Relaxed structures from a DFT study of S on As's site at the As core of the perfect 60° dislocation in GaAs (F-43m)

They can include metastable forms and reference structures, such as a clean host or a free molecule. Learned potentials proposed many of the starting structures, and made any amorphous part.

The defect in the dipole's cell (As287Ga288S, charge +1), relaxed in r2SCAN:
576
Lattice="18.9511 -19.7375 -0.8986 22.6495 19.7375 0.508 0 0 16.0337" pbc="T T T"
As 24.823 -0.433 -0.228
As 23.015 -3.709 0.012
Ga 18.325 -2.878 -0.009
Ga 25.322 -2.87 0.015
Ga 23.183 -6.172 0.142
As 16.081 -3.751 0.075
As 20.642 -16.856 0.212
Ga 23.02 -16.022 0.209
As 23.189 -13.557 0.237
As 25.609 -10.277 0.231
Ga 20.93 -9.452 0.223
As 20.876 -6.991 0.163
As 27.96 -6.922 0.207
Ga 16.271 -6.191 0.22
As 30.339 -3.435 0.19
Ga 16.122 -16.033 0.27
As 16.276 -13.579 0.328
Ga 25.554 -12.768 0.253
Ga 18.58 -12.739 0.267
As 18.625 -10.283 0.268
Ga 27.955 -9.442 0.272
Ga 30.302 -5.993 0.273
Ga 14.071 -9.483 0.385
As 14.016 -7.06 0.394
Ga 11.654 -3.016 0.425
As 11.149 -0.645 0.389
As 11.779 -10.27 0.502
Ga 32.879 -2.737 0.496
Ga 9.466 -6.38 0.631
As 7.157 -7.054 0.731
As 9.487 -3.998 0.748
As 40.426 -0.432 0.666
As 33.503 -0.315 0.738
Ga 35.913 0.449 0.695
As 36.46 2.873 0.839
Ga 5.182 -2.849 0.877
Ga 32.138 3.972 1.008
Ga 34.44 7.055 0.956
As 5.712 -0.436 1.07
Ga 8.136 0.321 1.064
Ga 1.194 0.447 1.051
As 8.822 2.735 1.134
As 29.902 3.113 1.144
As 32.13 6.362 1.061
Ga 27.561 7.073 1.242
Ga 29.81 10.274 1.168
Ga 11.36 3.452 1.27
As 11.316 6.001 1.253
Ga 13.654 6.924 1.329
As 13.659 9.445 1.277
As 27.52 9.494 1.259
Ga 16.004 10.273 1.35
Ga 25.333 13.591 1.342
Ga 25.445 3.742 1.413
As 18.407 6.154 1.409
As 25.313 6.188 1.353
Ga 20.714 6.984 1.404
As 20.671 9.446 1.377
Ga 22.975 10.283 1.351
As 23.03 12.74 1.38
As 16.066 12.761 1.355
Ga 18.426 13.56 1.398
As 25.516 16.044 1.414
As 16.256 2.838 1.466
As 23.21 2.86 1.505
Ga 18.559 3.689 1.494
As 18.625 16.024 1.46
Ga 20.999 16.868 1.468
As 14.449 -0.538 1.553
Ga 16.68 0.392 1.671
Ga 23.62 0.421 1.733
As 21.363 -0.44 1.751
As 28.274 -0.358 1.773
As 19.511 -3.715 2.019
Ga 21.79 -2.881 1.983
As 26.604 -3.658 2.064
Ga 14.936 -2.924 2.073
Ga 28.95 -2.771 2.122
Ga 30.269 0.905 2.065
Ga 19.534 -16.019 2.225
Ga 22.039 -12.733 2.243
As 22.094 -10.268 2.23
Ga 24.425 -9.456 2.226
As 17.42 -7.01 2.226
As 24.39 -6.979 2.162
Ga 19.699 -6.169 2.158
Ga 26.718 -6.139 2.187
As 17.199 -16.88 2.261
As 19.709 -13.562 2.264
Ga 15.18 -12.727 2.346
As 29.12 -10.32 2.295
Ga 17.484 -9.457 2.275
As 31.479 -6.887 2.309
As 15.199 -10.293 2.375
Ga 12.873 -6.265 2.414
As 12.755 -3.853 2.404
Ga 10.637 -9.522 2.539
Ga 33.857 -6.121 2.455
As 34.019 -3.635 2.507
As 10.616 -7.122 2.601
Ga 36.456 -2.858 2.572
As 36.97 -0.426 2.688
Ga 39.352 0.425 2.68
Ga 6.069 -6.209 2.759
Ga 8.457 -3.088 2.802
Ga 32.571 0.733 2.786
As 6.161 -3.778 2.855
Ga 35.46 3.797 2.861
As 35.536 6.222 2.94
As 2.274 -0.411 3.046
As 33.171 3.09 2.981
As 9.052 -0.726 3.093
Ga 4.649 0.439 3.078
As 5.203 2.864 3.107
Ga 7.651 3.615 3.136
Ga 30.994 7.114 3.089
As 30.964 9.516 3.147
Ga 28.76 3.903 3.167
As 7.761 6.107 3.161
As 28.717 6.311 3.228
Ga 10.14 6.889 3.236
As 12.671 2.709 3.313
As 24.112 9.456 3.348
Ga 12.489 10.319 3.26
Ga 26.391 10.304 3.28
As 26.424 12.741 3.329
Ga 13.15 0.243 3.435
As 26.597 2.913 3.423
Ga 14.992 3.641 3.427
As 14.881 6.125 3.357
As 21.883 6.16 3.413
Ga 17.209 6.969 3.4
Ga 24.161 7.006 3.362
As 17.182 9.446 3.363
Ga 19.511 10.266 3.381
As 19.575 12.732 3.399
Ga 21.904 13.567 3.395
Ga 24.443 16.894 3.439
As 19.767 2.859 3.523
Ga 22.041 3.704 3.494
As 22.107 16.025 3.459
As 17.899 -0.443 3.722
Ga 20.161 0.413 3.714
Ga 27.043 0.496 3.725
As 24.822 -0.434 3.78
As 23.011 -3.709 4.019
Ga 18.338 -2.877 4.006
Ga 25.319 -2.871 4.022
Ga 23.182 -6.172 4.149
As 16.102 -3.751 4.094
As 20.644 -16.859 4.219
Ga 23.023 -16.026 4.216
As 23.19 -13.56 4.245
As 25.609 -10.28 4.24
Ga 20.928 -9.451 4.231
As 20.874 -6.99 4.17
As 27.96 -6.923 4.216
Ga 16.27 -6.191 4.231
As 30.338 -3.436 4.198
Ga 16.121 -16.032 4.278
As 16.274 -13.578 4.336
Ga 25.555 -12.772 4.262
Ga 18.578 -12.738 4.275
As 18.622 -10.282 4.275
Ga 27.955 -9.443 4.281
Ga 30.302 -5.993 4.282
Ga 14.07 -9.48 4.395
As 14.014 -7.057 4.399
Ga 11.646 -3.014 4.425
As 11.14 -0.642 4.394
As 11.785 -10.286 4.52
Ga 32.879 -2.737 4.503
Ga 9.471 -6.369 4.63
As 7.161 -7.052 4.734
As 40.43 -0.433 4.673
As 33.502 -0.314 4.747
Ga 35.912 0.452 4.703
As 9.475 -3.988 4.76
As 36.457 2.877 4.847
Ga 5.171 -2.853 4.887
Ga 32.137 3.97 5.017
Ga 34.443 7.045 4.97
As 5.711 -0.439 5.083
Ga 8.132 0.335 5.074
Ga 1.199 0.444 5.057
As 8.823 2.742 5.147
As 32.131 6.359 5.069
As 29.902 3.111 5.153
Ga 27.56 7.073 5.249
Ga 29.811 10.277 5.173
Ga 11.36 3.454 5.277
As 11.317 6.002 5.261
Ga 13.654 6.925 5.337
As 13.66 9.445 5.285
As 27.521 9.494 5.266
Ga 25.33 13.59 5.35
Ga 25.445 3.741 5.421
As 18.406 6.154 5.418
As 25.313 6.187 5.362
Ga 20.712 6.983 5.413
As 20.67 9.445 5.386
Ga 16.005 10.273 5.359
Ga 22.973 10.282 5.36
As 23.028 12.739 5.39
As 16.068 12.762 5.364
Ga 18.428 13.56 5.406
As 25.509 16.042 5.43
As 16.254 2.837 5.474
As 23.21 2.86 5.513
Ga 18.557 3.689 5.502
As 18.631 16.025 5.468
Ga 21.008 16.867 5.477
As 14.447 -0.54 5.558
Ga 16.677 0.391 5.678
Ga 23.62 0.42 5.742
As 21.363 -0.441 5.76
As 28.274 -0.359 5.781
As 19.516 -3.715 6.035
Ga 21.794 -2.881 5.996
As 26.603 -3.658 6.071
Ga 14.937 -2.924 6.081
Ga 28.949 -2.772 6.13
Ga 30.268 0.903 6.075
Ga 19.534 -16.019 6.23
Ga 22.038 -12.733 6.249
As 22.093 -10.268 6.237
Ga 24.425 -9.455 6.233
As 17.422 -7.011 6.235
As 24.39 -6.979 6.169
Ga 19.701 -6.169 6.167
Ga 26.717 -6.139 6.195
As 17.199 -16.88 6.268
As 19.709 -13.562 6.271
As 29.12 -10.322 6.304
Ga 17.484 -9.457 6.285
As 31.478 -6.888 6.317
Ga 15.18 -12.727 6.355
As 15.199 -10.293 6.384
Ga 12.873 -6.265 6.42
As 12.755 -3.853 6.404
Ga 10.637 -9.523 6.548
Ga 33.856 -6.121 6.463
As 34.018 -3.635 6.514
As 10.616 -7.124 6.603
Ga 36.456 -2.858 6.577
As 36.97 -0.426 6.695
Ga 39.352 0.425 6.686
Ga 6.07 -6.21 6.758
Ga 8.458 -3.089 6.809
Ga 32.571 0.733 6.795
As 6.162 -3.779 6.865
Ga 35.46 3.796 6.873
As 33.171 3.089 6.99
As 35.537 6.22 6.955
As 9.055 -0.728 7.099
As 2.272 -0.412 7.057
Ga 4.646 0.438 7.083
As 5.202 2.862 7.117
Ga 7.65 3.611 7.149
Ga 30.994 7.113 7.096
Ga 28.76 3.902 7.175
As 7.761 6.104 7.174
As 28.717 6.31 7.235
Ga 10.14 6.885 7.245
As 30.964 9.515 7.153
As 12.669 2.707 7.32
Ga 12.489 10.318 7.269
Ga 26.391 10.304 7.286
As 26.425 12.741 7.336
Ga 13.147 0.241 7.436
As 26.597 2.913 7.431
Ga 14.992 3.639 7.435
As 14.88 6.123 7.365
As 21.882 6.16 7.422
Ga 17.209 6.968 7.408
Ga 24.16 7.006 7.37
As 17.182 9.445 7.372
As 24.112 9.456 7.357
Ga 19.511 10.266 7.39
As 19.575 12.732 7.408
Ga 21.903 13.567 7.404
As 19.766 2.858 7.531
Ga 22.04 3.703 7.502
As 22.11 16.025 7.473
Ga 24.447 16.892 7.456
As 17.897 -0.445 7.731
Ga 20.159 0.411 7.723
Ga 27.043 0.496 7.733
As 24.823 -0.434 7.789
As 23.015 -3.709 8.029
Ga 18.333 -2.878 8.018
Ga 25.322 -2.871 8.032
As 16.093 -3.752 8.108
As 20.641 -16.856 8.227
Ga 23.019 -16.022 8.222
As 25.608 -10.277 8.248
Ga 20.929 -9.452 8.239
As 20.876 -6.991 8.179
As 27.96 -6.923 8.224
Ga 16.273 -6.192 8.24
Ga 23.183 -6.173 8.158
As 30.338 -3.436 8.206
Ga 16.122 -16.033 8.285
As 16.276 -13.579 8.344
As 23.188 -13.557 8.253
Ga 25.553 -12.768 8.269
Ga 18.579 -12.739 8.283
As 18.624 -10.283 8.283
Ga 27.955 -9.442 8.288
Ga 30.302 -5.993 8.29
Ga 14.071 -9.482 8.404
As 14.017 -7.059 8.403
Ga 11.654 -3.009 8.42
As 11.14 -0.64 8.406
As 11.781 -10.275 8.536
Ga 32.879 -2.738 8.511
Ga 9.469 -6.379 8.627
As 7.16 -7.056 8.736
As 40.426 -0.433 8.681
Ga 35.913 0.449 8.711
As 9.488 -3.997 8.77
As 33.503 -0.315 8.755
Ga 5.195 -2.858 8.903
As 36.46 2.873 8.855
Ga 32.138 3.972 9.026
Ga 34.441 7.052 8.983
As 5.704 -0.44 9.094
Ga 8.123 0.317 9.077
Ga 1.194 0.447 9.064
As 32.13 6.362 9.078
As 8.818 2.726 9.164
As 29.902 3.114 9.162
Ga 29.811 10.273 9.177
Ga 11.357 3.441 9.288
As 11.315 5.994 9.271
Ga 13.652 6.92 9.346
Ga 27.561 7.072 9.257
As 13.658 9.442 9.294
As 27.52 9.493 9.273
Ga 25.445 3.742 9.43
As 18.406 6.152 9.426
As 25.313 6.187 9.37
Ga 20.712 6.983 9.421
As 20.671 9.445 9.394
Ga 16.003 10.271 9.367
Ga 22.975 10.282 9.369
As 23.03 12.74 9.399
As 16.066 12.76 9.372
Ga 18.426 13.559 9.414
Ga 25.332 13.591 9.356
As 25.525 16.042 9.448
As 16.253 2.833 9.482
As 23.21 2.86 9.522
Ga 18.557 3.686 9.511
As 18.625 16.024 9.475
Ga 20.999 16.867 9.483
As 14.441 -0.544 9.566
Ga 16.675 0.387 9.688
Ga 23.62 0.421 9.75
As 21.364 -0.441 9.768
As 28.274 -0.358 9.79
As 19.518 -3.716 10.042
Ga 21.796 -2.881 10.004
As 26.605 -3.658 10.08
Ga 14.93 -2.923 10.099
Ga 28.95 -2.771 10.138
Ga 30.269 0.905 10.082
Ga 19.533 -16.019 10.239
As 22.094 -10.267 10.246
Ga 24.425 -9.454 10.242
As 17.424 -7.013 10.243
As 24.391 -6.978 10.178
Ga 19.703 -6.17 10.176
Ga 26.718 -6.138 10.203
As 17.199 -16.88 10.277
As 19.709 -13.561 10.28
Ga 22.038 -12.732 10.258
As 29.119 -10.322 10.312
Ga 17.487 -9.46 10.293
As 31.478 -6.888 10.325
Ga 15.182 -12.73 10.363
As 15.203 -10.296 10.391
Ga 12.887 -6.273 10.427
As 12.736 -3.863 10.411
Ga 33.855 -6.122 10.471
As 34.017 -3.636 10.523
Ga 10.634 -9.514 10.567
As 10.617 -7.1 10.612
Ga 36.454 -2.86 10.586
As 36.97 -0.428 10.704
Ga 39.351 0.424 10.695
Ga 6.066 -6.223 10.758
Ga 8.473 -3.094 10.803
Ga 32.571 0.732 10.803
As 6.182 -3.794 10.896
Ga 35.462 3.793 10.88
As 33.171 3.088 10.998
As 35.539 6.216 10.962
As 9.046 -0.742 11.125
As 2.265 -0.41 11.064
Ga 4.636 0.446 11.089
As 5.197 2.868 11.124
Ga 30.996 7.115 11.106
Ga 7.645 3.618 11.154
Ga 28.761 3.906 11.184
As 7.759 6.109 11.179
As 28.718 6.315 11.244
As 30.964 9.52 11.161
As 12.664 2.69 11.335
Ga 10.139 6.886 11.252
Ga 12.489 10.317 11.277
Ga 26.394 10.303 11.294
As 26.421 12.739 11.345
As 26.598 2.915 11.44
Ga 14.989 3.629 11.445
As 14.877 6.116 11.374
As 21.884 6.16 11.43
Ga 17.206 6.963 11.416
Ga 24.162 7.007 11.379
As 17.18 9.442 11.38
As 24.114 9.456 11.366
Ga 19.509 10.264 11.398
As 19.573 12.73 11.416
Ga 21.901 13.566 11.411
Ga 13.15 0.224 11.457
As 19.767 2.858 11.539
Ga 22.041 3.704 11.511
As 22.1 16.025 11.477
Ga 24.432 16.895 11.456
As 17.9 -0.445 11.737
Ga 20.161 0.412 11.731
Ga 27.044 0.498 11.742
As 24.824 -0.433 11.797
As 23.016 -3.708 12.038
Ga 18.337 -2.877 12.024
Ga 25.323 -2.87 12.04
As 16.098 -3.755 12.112
As 20.641 -16.856 12.236
Ga 23.018 -16.021 12.233
Ga 20.93 -9.452 12.248
As 20.876 -6.991 12.188
As 27.96 -6.922 12.232
Ga 16.278 -6.195 12.247
Ga 23.184 -6.172 12.167
As 30.338 -3.436 12.215
Ga 16.122 -16.034 12.295
As 23.188 -13.557 12.262
Ga 25.553 -12.768 12.278
Ga 18.58 -12.739 12.292
As 18.625 -10.284 12.292
As 25.608 -10.277 12.256
Ga 27.955 -9.442 12.297
Ga 30.302 -5.993 12.298
As 16.276 -13.58 12.353
Ga 14.076 -9.487 12.411
As 14.021 -7.064 12.413
Ga 11.652 -3.023 12.436
As 11.124 -0.664 12.419
As 11.787 -10.283 12.538
Ga 32.878 -2.738 12.52
Ga 9.477 -6.363 12.639
As 7.167 -7.023 12.748
As 40.425 -0.433 12.69
Ga 35.913 0.448 12.72
S 9.463 -3.982 12.762
As 33.502 -0.315 12.763
Ga 5.159 -2.844 12.896
As 36.46 2.872 12.864
Ga 32.138 3.97 13.034
Ga 34.443 7.044 12.987
As 5.693 -0.432 13.1
Ga 8.104 0.339 13.088
Ga 1.193 0.448 13.074
As 32.131 6.36 13.086
As 8.816 2.74 13.163
As 29.902 3.113 13.17
Ga 29.83 10.29 13.189
Ga 11.36 3.45 13.298
As 11.315 5.998 13.278
Ga 27.568 7.084 13.266
As 13.658 9.443 13.302
As 27.534 9.51 13.282
Ga 25.448 3.747 13.438
As 18.406 6.152 13.434
As 25.319 6.195 13.379
Ga 13.653 6.921 13.354
Ga 20.712 6.983 13.429
As 20.67 9.445 13.402
Ga 16.003 10.271 13.375
Ga 22.974 10.282 13.377
As 23.028 12.739 13.406
As 16.065 12.76 13.38
Ga 18.425 13.559 13.423
Ga 25.329 13.59 13.365
As 25.502 16.043 13.445
As 16.254 2.833 13.492
As 23.213 2.863 13.53
Ga 18.558 3.687 13.519
As 18.624 16.024 13.484
Ga 20.998 16.867 13.492
As 14.446 -0.541 13.577
Ga 16.681 0.387 13.694
As 21.365 -0.439 13.776
As 28.274 -0.358 13.798
Ga 23.622 0.423 13.758
As 19.518 -3.715 14.049
Ga 21.796 -2.88 14.012
As 26.605 -3.657 14.089
Ga 14.912 -2.93 14.084
Ga 28.951 -2.771 14.147
Ga 30.269 0.905 14.092
Ga 19.534 -16.019 14.249
As 24.391 -6.978 14.187
Ga 19.703 -6.17 14.184
Ga 26.718 -6.138 14.212
As 17.199 -16.88 14.286
As 19.709 -13.561 14.289
Ga 22.039 -12.732 14.267
As 22.094 -10.267 14.255
As 29.12 -10.321 14.32
Ga 17.487 -9.459 14.302
Ga 24.425 -9.454 14.251
As 17.424 -7.012 14.253
As 31.478 -6.888 14.334
Ga 15.183 -12.73 14.372
As 15.203 -10.295 14.402
Ga 12.887 -6.282 14.435
As 12.721 -3.873 14.421
Ga 33.856 -6.121 14.48
As 34.017 -3.636 14.531
Ga 10.63 -9.506 14.551
As 10.613 -7.091 14.62
Ga 36.454 -2.859 14.596
As 36.97 -0.428 14.713
Ga 39.351 0.425 14.704
Ga 6.071 -6.219 14.787
Ga 32.571 0.732 14.812
As 6.159 -3.786 14.859
Ga 8.435 -3.062 14.875
Ga 35.462 3.793 14.888
As 33.172 3.089 15.007
As 35.539 6.217 14.969
As 9.075 -0.718 15.095
As 2.266 -0.409 15.073
Ga 4.638 0.446 15.107
As 5.198 2.868 15.133
Ga 30.996 7.115 15.113
Ga 7.647 3.618 15.164
Ga 28.761 3.906 15.192
As 7.759 6.109 15.187
As 30.964 9.52 15.173
As 12.672 2.706 15.34
As 28.718 6.315 15.253
Ga 10.139 6.888 15.261
Ga 12.489 10.318 15.285
Ga 26.395 10.305 15.304
As 26.598 2.915 15.448
As 14.881 6.123 15.382
As 21.884 6.161 15.438
Ga 17.209 6.968 15.425
Ga 24.162 7.008 15.387
As 17.181 9.445 15.388
As 24.114 9.458 15.373
Ga 19.51 10.266 15.407
As 19.574 12.732 15.424
As 26.424 12.742 15.352
Ga 21.902 13.567 15.421
Ga 13.16 0.242 15.466
As 19.767 2.859 15.548
Ga 14.994 3.639 15.453
Ga 22.042 3.705 15.519
As 22.1 16.026 15.486
Ga 24.433 16.896 15.467
As 17.898 -0.443 15.747
Ga 20.161 0.412 15.739
Ga 27.044 0.498 15.75
